Relaxed structures: amorphous Al61Sr17La14Nb8 oxide

A learned potential made each cell by melting and quenching, and DFT then relaxed it at 0 K.

A cell of the glass, with its volume free (Al25La6Nb3O61Sr7), relaxed in r2SCAN+rVV10:
102
Lattice="11.2462 0 0 0 11.2462 0 0 0 11.2462" pbc="T T T"
La 4.342 6.019 0.248
O 4.079 8.483 0.381
Al 10.486 8.601 0.4
Al 5.768 9.201 0.368
La 10.335 2.368 0.489
O 6.73 5.702 0.549
O 10.196 10.425 0.62
O 0.035 4.8 0.894
Al 7.559 7.321 0.892
O 6.96 10.428 1.134
O 3.395 2.163 1.225
Al 1.069 6.154 1.153
O 1.913 11.193 1.299
Al 9.625 4.968 1.396
O 8.652 1.142 1.457
O 8.827 8.571 1.472
O 11.223 7.496 1.761
O 6.206 8.017 1.879
La 2.445 8.949 1.89
O 8.739 6.307 2.045
Nb 8.65 10.574 1.965
O 2.483 6.209 2.223
O 0.598 2.294 2.316
O 6.073 1.987 2.525
Al 4.463 2.614 2.512
O 9.404 3.679 2.562
Nb 1.965 1.218 2.666
O 4.548 4.35 2.735
Al 9.739 7.702 2.837
Sr 7.032 4.651 3.044
O 10.047 9.608 3.281
O 4.245 9.655 3.254
Al 5.441 8.411 3.376
Al 3.503 5.57 3.505
O 7.889 11.086 3.677
O 3.459 1.872 3.787
O 4.621 6.873 3.894
Al 6.892 1.272 3.954
O 1.378 0.046 4.058
Al 9.483 2.96 4.15
O 1.443 8.697 4.096
Al 0.214 10.004 4.218
O 7.785 2.669 4.545
O 9.558 7.172 4.492
O 6.467 8.325 4.813
O 10.589 1.875 4.948
O 2.993 4.909 5.03
O 5.818 0.853 5.313
O 9.908 4.296 5.334
O 6.47 5.236 5.33
Sr 3.68 10.651 5.34
Al 5.719 6.798 5.359
Sr 8.406 9.527 5.543
Sr 4.826 3.314 5.642
Al 10.195 6.009 5.594
O 0.692 6.414 5.659
Al 1.1 8.11 5.676
O 10.892 9.385 5.796
Al 10.816 2.943 6.312
Al 1.815 5.165 6.269
O 4.905 7.175 6.825
O 1.015 3.744 6.875
Al 6.296 0.718 7.029
O 1.828 9.078 6.967
Sr 7.835 4.144 7.136
O 7.944 0.18 7.311
O 9.792 6.006 7.308
Al 0.136 9.644 7.46
O 9.746 2.532 7.627
O 4.999 10.87 7.63
O 6.015 2.275 7.745
O 2.403 5.977 7.724
O 4.76 4.42 7.768
O 8.288 8.437 7.82
Al 4.167 6.023 7.895
Al 9.297 0.924 8.211
O 10.78 11.108 8.157
O 11.016 8.224 8.419
Sr 6.036 8.606 8.549
Nb 9.269 7.206 8.707
Al 5.026 3.201 9.017
O 7.906 5.781 9.102
Al 4.255 11.164 9.222
La 2.256 8.076 9.326
O 2.67 10.471 9.346
Sr 1.166 4.504 9.364
O 4.374 6.893 9.391
O 4.216 1.634 9.694
O 8.962 1.188 9.939
O 6.384 3.466 10.145
O 3.615 4.009 10.177
O 5.457 10.512 10.333
La 0.72 11.156 10.332
O 1.33 2.253 10.472
Al 7.465 4.795 10.49
O 9.721 7.378 10.576
O 6.907 8.177 10.709
Al 3.048 2.468 10.794
O 1.903 6.331 10.872
La 6.902 1.195 11.019
O 0.902 8.954 11.032
O 8.911 4.152 11.231

A cell of the glass, with its volume free (Al25La6Nb3O61Sr7), relaxed in r2SCAN+rVV10:
102
Lattice="11.196 0 0 0 11.196 0 0 0 11.196" pbc="T T T"
O 5.266 2.292 0.042
Al 4.249 5.345 0.102
O 9.319 6.477 0.155
O 1.219 6.99 0.234
O 4.19 7.11 0.176
Al 2.992 10.675 0.19
O 9.026 1.58 0.519
Al 10.41 0.508 0.676
O 0.435 4.108 0.695
O 7.379 8.3 0.722
O 2.632 9.187 1.007
O 6.659 0.106 1.089
O 3.417 0.742 1.277
O 0.681 1.18 1.25
La 5.363 8.962 1.403
Al 8.396 7.114 1.544
O 9.79 10.337 1.58
Al 7.704 1.444 1.658
Al 5.306 3.004 1.724
O 4.321 4.46 1.66
O 7.103 3.169 1.77
Sr 0.534 8.205 2.286
Al 0.108 4.384 2.421
O 7.348 5.955 2.4
O 9.561 4.156 2.614
Al 7.848 4.366 2.897
O 0.905 5.845 2.896
O 9.38 7.729 2.852
Al 3.832 0.727 2.962
Al 0.824 1.364 2.956
O 5.096 1.915 3.079
O 8.256 1.064 3.245
O 5.002 7.665 3.238
Al 9.364 10.896 3.191
O 0.754 3.074 3.437
La 3.063 5.685 3.534
O 4.458 10.356 3.578
O 10.84 0.414 3.803
O 2.381 1.213 3.814
O 2.335 8.063 4.137
Al 9.401 8.281 4.49
O 8.691 9.905 4.492
O 7.421 4.242 4.603
Nb 4.277 8.722 4.722
Sr 6.554 0.369 4.858
Al 1.998 2.6 4.943
La 6.578 6.471 4.864
O 11.064 8.698 4.912
Sr 9.721 3.083 4.974
O 2.717 4.172 5.119
O 4.283 6.669 5.412
O 8.776 7.145 5.634
O 5.838 8.972 5.644
O 0.521 2.134 5.892
Nb 1.463 8.267 5.893
Sr 10.416 10.999 6.11
O 3.119 9.254 6.248
O 7.829 2.13 6.346
O 2.953 1.771 6.474
O 5.201 3.589 6.491
Al 6.958 3.676 6.604
O 1.498 6.653 6.634
O 10.134 4.727 6.899
O 7.343 5.385 7.021
Al 9.008 6.054 6.997
O 5.669 0.759 7.149
Al 4.52 2.104 7.195
La 3.452 5.239 7.288
Al 1.448 1.972 7.359
O 0.66 9.433 7.361
Al 7.262 1.312 7.981
O 8.865 0.426 8.103
O 0.502 0.691 8.121
O 1.439 3.499 8.208
O 4.702 6.871 8.226
Sr 4.771 9.545 8.154
Al 11.027 4.203 8.304
O 6.932 3.041 8.55
O 9.077 6.841 8.55
O 4.138 2.632 8.843
Al 10.182 1.205 8.934
O 6.843 8.871 9.094
O 10.174 2.906 9.176
La 6.664 6.658 9.189
Nb 0.816 9.918 9.189
O 0.011 5.512 9.53
O 2.283 8.731 9.474
O 6.75 0.603 9.597
Al 5.578 3.18 9.676
Al 10.192 6.966 9.887
O 10.715 8.677 9.88
O 1.97 0.022 10.099
O 10.531 11.19 10.194
La 8.226 10.005 10.316
O 5.626 4.794 10.362
O 2.77 4.866 10.491
O 4.585 10.401 10.646
Sr 2.242 2.438 10.75
Al 5.644 0.584 10.92
Al 1.15 5.355 10.902
Al 2.636 7.885 11.001
Sr 9.2 3.933 11.152

A cell of the glass, with its volume free (Al25La5Nb4O62Sr7), relaxed in r2SCAN+rVV10:
103
Lattice="11.2383 0 0 0 11.2383 0 0 0 11.2383" pbc="T T T"
Al 7.35 3.973 0.098
O 9.794 7.082 0.154
O 10.098 11.151 0.332
Sr 0.44 8.614 0.412
O 6.735 0.214 0.489
O 7.099 7.383 0.637
O 3.501 0.86 0.689
O 2.914 8.245 0.74
Sr 4.628 10.088 0.783
La 7.982 9.661 1.024
O 8.442 4.861 1.099
O 6.587 3.045 1.325
Al 8.516 6.577 1.271
O 4.395 5.207 1.372
Al 2.179 1.023 1.732
O 1.485 2.592 1.79
Al 10.674 0.025 1.949
La 4.549 2.614 1.94
O 1.186 10.797 2.036
O 9.906 9.826 2.54
Sr 2.794 6.732 2.638
O 6.225 9.404 2.652
O 10.331 1.535 2.8
La 8.357 3.211 2.84
O 8.642 7.37 2.823
O 0.234 7.533 2.818
Al 0.301 2.902 3.011
O 10.565 4.398 3.059
O 3.051 0.755 3.353
O 3.526 9.13 3.508
Al 2.294 10.371 3.481
Al 9.975 8.388 3.622
O 6.344 1.82 3.706
Al 11.142 5.993 3.684
O 7.146 5.18 3.786
O 4.87 6.778 3.925
O 4.222 3.939 3.976
Nb 5.375 8.654 4.069
O 1.387 5.479 4.422
Al 8.172 6.504 4.496
O 0.919 2.619 4.635
Nb 5.437 5.042 4.697
O 9.965 6.784 4.739
O 1.326 10.509 4.879
O 7.125 7.886 4.971
O 9.332 9.372 5.048
Sr 10.134 0.614 5.214
O 8.646 2.736 5.178
Nb 6.682 1.775 5.475
Al 1.075 4.168 5.535
O 5.678 9.805 5.48
Al 7.626 9.603 5.639
O 7.74 0.21 5.721
La 2.808 1.51 5.707
O 6.221 3.658 5.928
O 8.271 5.551 6.155
O 5.081 1.228 6.301
Al 9.192 4.008 6.329
O 2.55 3.763 6.416
O 4.847 5.772 6.408
O 10.911 4.209 6.582
Al 1.263 10.119 6.562
O 0.631 8.571 6.931
O 0.587 0.514 7.002
Sr 9.561 7.677 7.016
Al 3.462 5.031 7.212
O 7.654 9.294 7.365
O 2.776 10.4 7.45
O 2.223 6.127 7.667
O 8.47 3.351 7.811
La 6.665 4.952 7.934
Sr 5.293 10.453 7.891
Al 1.149 7.401 8.104
O 4.289 4.168 8.544
Al 0.986 1.13 8.597
O 2.47 2.024 8.669
O 10.97 6.633 8.776
Al 8.189 9.787 8.918
Sr 1.058 4.451 9.109
Al 2.385 9.986 9.136
O 10.641 1.717 9.235
O 8.039 6.646 9.178
O 8.277 0.272 9.343
O 5.508 1.463 9.328
Al 4.071 2.496 9.296
Al 9.33 2.96 9.284
O 9.876 9.543 9.276
O 1.837 8.323 9.422
O 0.991 10.96 9.664
O 3.938 9.573 9.795
Al 10.197 11.209 9.84
O 9.984 4.458 9.884
Al 9.666 6.199 9.868
O 4.971 7.025 9.939
O 6.937 9.158 9.963
Al 6.716 7.414 10.187
Al 6.996 1.141 10.273
O 6.289 4.89 10.335
Al 3.347 7.815 10.328
O 8.011 2.625 10.411
O 2.704 5.996 10.446
Nb 4.338 5.13 10.809
O 3.873 3.282 10.873

A cell of the glass, with its volume free (Al25La6Nb3O61Sr7), relaxed in r2SCAN+rVV10:
102
Lattice="11.3112 0 0 0 11.3112 0 0 0 11.3112" pbc="T T T"
O 5.457 0.311 0.001
O 8.876 3.787 0.026
O 0.292 4.148 0.03
Al 1.441 2.79 0.135
O 2.627 11.192 0.081
Sr 6.887 9.464 0.181
O 11.217 10.149 0.401
O 4.033 6.497 0.477
O 4.357 8.967 0.505
O 6.162 2.755 0.764
O 2.799 3.684 0.834
Al 4.124 10.777 0.832
Al 1.142 11.257 0.958
O 0.606 1.596 1.112
O 8.575 7.904 1.215
La 1.829 5.815 1.271
Al 6.145 1.247 1.653
O 7.328 11.223 1.893
Sr 10.146 3.08 2.014
Nb 4.741 7.363 2.035
O 4.685 0.387 2.337
O 0.309 7.304 2.26
La 10.179 9.08 2.257
O 1.522 10.449 2.507
O 5.913 6.011 2.573
O 5.603 8.925 2.766
O 3.293 7.194 3.061
O 0.329 4.677 3.177
Al 6.689 10.216 3.189
O 6.378 2.012 3.522
Al 11.14 6.358 3.62
O 8.141 9.399 3.703
O 9.368 1.961 4.008
Al 4.979 0.983 4.125
O 7.972 4.423 4.091
Al 6.596 5.463 4.067
O 9.691 7.103 4.151
O 10.779 10.361 4.329
Nb 1.234 10.958 4.252
O 3.212 0.604 4.433
O 0.912 1.624 4.53
Al 7.765 2.735 4.483
Al 8.329 7.99 4.702
O 6.007 10.927 4.655
Al 1.034 4.571 4.833
O 6.918 7.001 4.99
O 2.609 3.781 5.131
O 0.825 6.282 5.087
Sr 4.178 9.141 5.127
Al 10.64 2.137 5.249
Al 2.523 1.978 5.304
O 5.492 5 5.37
O 1.864 9.721 5.431
La 8.586 11.158 5.518
O 4.611 2.211 5.753
O 11.145 3.725 5.82
Al 4.234 4 5.991
Sr 0.035 8.3 6.123
O 8.95 8.782 6.118
O 8.069 2.497 6.213
Al 5.784 6.748 6.409
O 10.472 0.948 6.473
O 4.001 6.866 6.454
Sr 8.955 4.897 6.726
O 2.447 1.608 7.032
O 5.816 8.524 7.042
Al 4.191 1.199 7.214
O 4.184 10.776 7.152
O 3.715 4.353 7.65
O 6.866 6.11 7.661
O 8.246 10.961 7.696
Al 3.442 6.105 7.896
O 10.362 6.894 7.914
Sr 1.23 3.56 7.988
La 7.952 8.722 8.121
O 1.679 6.174 8.214
Al 4.873 9.533 8.17
La 9.315 1.568 8.411
O 4.85 1.541 8.796
O 10.174 3.927 8.765
Sr 2.066 11.21 8.946
O 0.439 8.993 8.967
O 3.561 8.945 9.148
Nb 0.367 7.132 9.221
O 6.156 10.187 9.219
Al 6.269 5.994 9.316
O 4.498 6.451 9.312
O 10.931 0.263 9.393
Al 6.058 0.595 9.664
O 7.437 1.661 9.923
O 2.112 2.416 9.878
O 6.418 4.379 9.921
Al 10.681 10.021 10.06
O 7.306 7.153 10.155
O 9.271 8.974 10.155
La 4.255 3.386 10.405
Al 10.164 4.494 10.405
O 10.261 6.321 10.517
Al 3.594 7.772 10.482
O 1.813 7.249 10.638
Al 7.322 3.192 10.851
Al 8.874 7.378 10.931

A cell of the glass, with its volume free (Al25La6Nb3O61Sr7), relaxed in r2SCAN+rVV10:
102
Lattice="11.1503 0 0 0 11.1503 0 0 0 11.1503" pbc="T T T"
O 2.737 5.01 0.08
O 10.21 10.036 0.246
Nb 2.858 1.02 0.448
O 4.358 2.483 0.544
O 6.464 9.506 0.57
O 7.433 2.026 0.812
O 10.285 1.886 0.91
Al 9.324 8.687 0.903
Al 5.767 5.576 0.955
O 2.172 7.722 1.032
O 1.269 0.23 1.092
O 10.339 7.242 1.137
La 0.749 4.023 1.157
Al 10.673 0.217 1.329
O 9.422 4.365 1.298
O 3.974 0.041 1.514
Al 8.838 2.699 1.53
O 7.194 6.472 1.481
Al 6.671 8.215 1.756
Al 0.744 7.368 1.961
Sr 6.286 0.38 2.171
Al 4.2 3.204 2.162
O 4.876 4.816 2.227
O 2.45 2.595 2.342
O 8.322 8.657 2.348
O 0.698 5.83 2.782
Sr 3.308 9.253 2.804
O 5.449 8.117 2.947
La 9.053 6.083 3.003
O 10.201 10.929 2.956
O 0.535 8.572 3.208
O 8.563 2.64 3.271
O 4.886 2.434 3.597
Al 1.878 1.622 3.723
O 1.845 11.066 3.792
Al 0.347 10.202 3.877
O 0.307 2.163 4.331
Al 9.892 2.853 4.328
O 6.864 0.088 4.543
O 10.207 4.601 4.578
Sr 4.91 6.513 4.633
Sr 8.59 9.562 4.711
O 2.674 7.722 4.759
O 9.216 7.2 4.989
O 4.152 9.972 5.016
La 0.563 6.866 5.068
Al 4.183 2.65 5.186
O 2.49 2.36 5.261
Sr 7.103 2.471 5.374
Al 5.502 10.897 5.541
O 10.999 9.917 5.552
O 4.496 4.2 5.938
O 9.428 2.59 6.014
Al 3.157 8.901 5.974
O 4.961 1.378 6.121
Al 0.894 2.46 6.094
O 6.717 7.472 6.159
Al 9.854 4.346 6.331
O 8.097 4.927 6.34
Al 8.348 6.819 6.571
O 0.345 3.88 7.013
O 4.138 7.828 7.011
Al 0.615 10.547 7.004
O 2.239 9.87 7.14
O 5.766 10.142 7.108
O 0.852 1.132 7.204
O 10.121 5.966 7.178
O 1.618 6.87 7.171
Al 5.809 8.411 7.329
O 8.827 8.39 7.431
Al 4.731 4.106 7.676
O 6.33 3.391 7.806
Al 7.641 4.488 7.999
La 3.865 0.401 8.06
Al 3.2 6.67 8.081
O 4.752 5.733 8.4
Nb 0.454 5.895 8.436
O 10.851 10.194 8.512
O 2.302 5.025 8.565
O 7.489 6.148 8.58
O 3.953 2.98 8.827
Nb 9.318 9.132 9.013
O 8.73 3.661 9.069
O 5.991 8.286 9.108
Sr 10.738 2.242 9.155
O 10.872 7.415 9.272
O 7.996 10.383 9.299
Al 5.925 6.474 9.552
O 2.764 7.473 9.57
O 5.499 0.198 9.706
Al 2.762 3.866 9.847
O 2.748 0.041 10.026
O 0.017 4.77 9.953
Al 6.401 9.845 10.002
La 6.278 2.411 10.099
Sr 1.323 9.269 10.231
La 8.964 5.698 10.532
O 8.605 8.099 10.518
O 1.753 2.599 10.564
O 6.43 4.906 10.59
Al 3.149 6.728 11.093
O 4.914 6.809 11.143

A cell of the glass, with its volume free (Al25La6Nb3O61Sr7), relaxed in r2SCAN+rVV10:
102
Lattice="11.1792 0 0 0 11.1792 0 0 0 11.1792" pbc="T T T"
Al 9.399 9.76 0.003
La 7.093 0.447 0.12
Sr 1.274 9.658 0.151
O 2.965 2.58 0.384
O 1.644 5.238 0.425
La 10.865 6.44 0.444
O 6.121 7.082 0.445
Al 4.497 9.544 0.386
O 10.4 11.143 0.489
O 5.088 1.429 0.697
O 5.32 4.35 0.88
O 10.301 2.823 1.157
O 3.31 10.669 1.169
La 3.57 6.325 1.258
O 8.428 9.361 1.403
Al 7.17 8.076 1.54
O 8.394 6.595 1.64
O 5.77 9.389 1.551
Al 10.013 1.194 1.692
Nb 4.375 2.995 1.722
O 1.378 7.751 1.674
O 8.303 0.922 2.087
Sr 1.053 3.629 2.342
O 3.327 4.369 2.656
O 2.466 1.548 2.901
Al 3.211 11.121 2.91
O 4.222 7.663 3.107
O 10.743 0.926 3.236
O 11.019 6.011 3.173
Al 0.732 7.531 3.249
O 5.202 2.343 3.321
O 7.097 8.402 3.443
Al 5.387 9.038 3.452
La 8.699 10.446 3.6
O 4.789 10.744 3.642
O 1.848 10.394 3.731
La 8.906 6.735 3.869
O 10.68 8.709 3.924
Al 1.125 1.002 4.102
O 1.858 7.828 4.617
Al 5.291 1.117 4.683
Al 3.606 7.46 4.744
O 1.124 2.714 4.887
Sr 3.555 3.571 4.919
Al 0.847 9.496 4.933
O 6.984 0.444 4.981
O 7.742 5.307 5.329
O 4.881 8.539 5.324
O 3.603 1.142 5.386
O 0.48 0.012 5.541
Sr 8.044 2.848 5.472
O 3.51 6.068 5.836
O 5.681 2.593 5.939
Al 0.467 2.784 6.498
O 8.957 10.472 6.456
O 10.12 1.956 6.592
O 0.518 8.91 6.611
Al 7.366 0.045 6.68
Al 10.394 0.253 6.732
O 7.314 7.902 6.707
O 9.729 6.377 6.869
Sr 1.203 6.661 6.854
Al 5.696 8.629 6.86
Al 3.044 0.994 6.989
Nb 7.569 6.046 7.073
O 0.313 4.343 7.298
O 6.019 10.311 7.298
Al 4.109 5.494 7.405
O 3.774 3.796 7.486
O 5.798 5.834 7.549
O 2.916 10.494 7.481
O 7.514 1.458 7.613
O 1.616 1.872 7.576
Al 5.197 2.71 7.651
O 8.448 4.068 7.724
Al 1.371 9.766 7.859
O 4.409 1.19 8.125
O 4.589 8.589 8.257
Sr 9.361 8.671 8.293
O 0.054 10.954 8.298
Nb 10.086 5.188 8.386
Al 4.573 10.534 8.398
Al 7.709 2.752 8.695
O 3.178 6.189 8.706
O 8.291 6.395 8.889
O 6.118 3.385 8.999
O 1.767 8.589 9.026
Al 0.865 1.168 9.088
O 0.16 6.251 9.159
Al 3.321 7.85 9.237
O 0.046 2.58 9.628
Sr 2.185 3.998 9.62
O 8.235 10.156 9.937
O 2.126 0.512 10.056
O 4.73 10.665 10.185
O 8.358 2.302 10.259
O 9.586 4.682 10.308
O 10.412 8.478 10.64
Al 9.914 2.981 10.673
La 7.122 5.338 10.841
O 3.591 8.203 10.931
Al 3.529 0.886 11.085
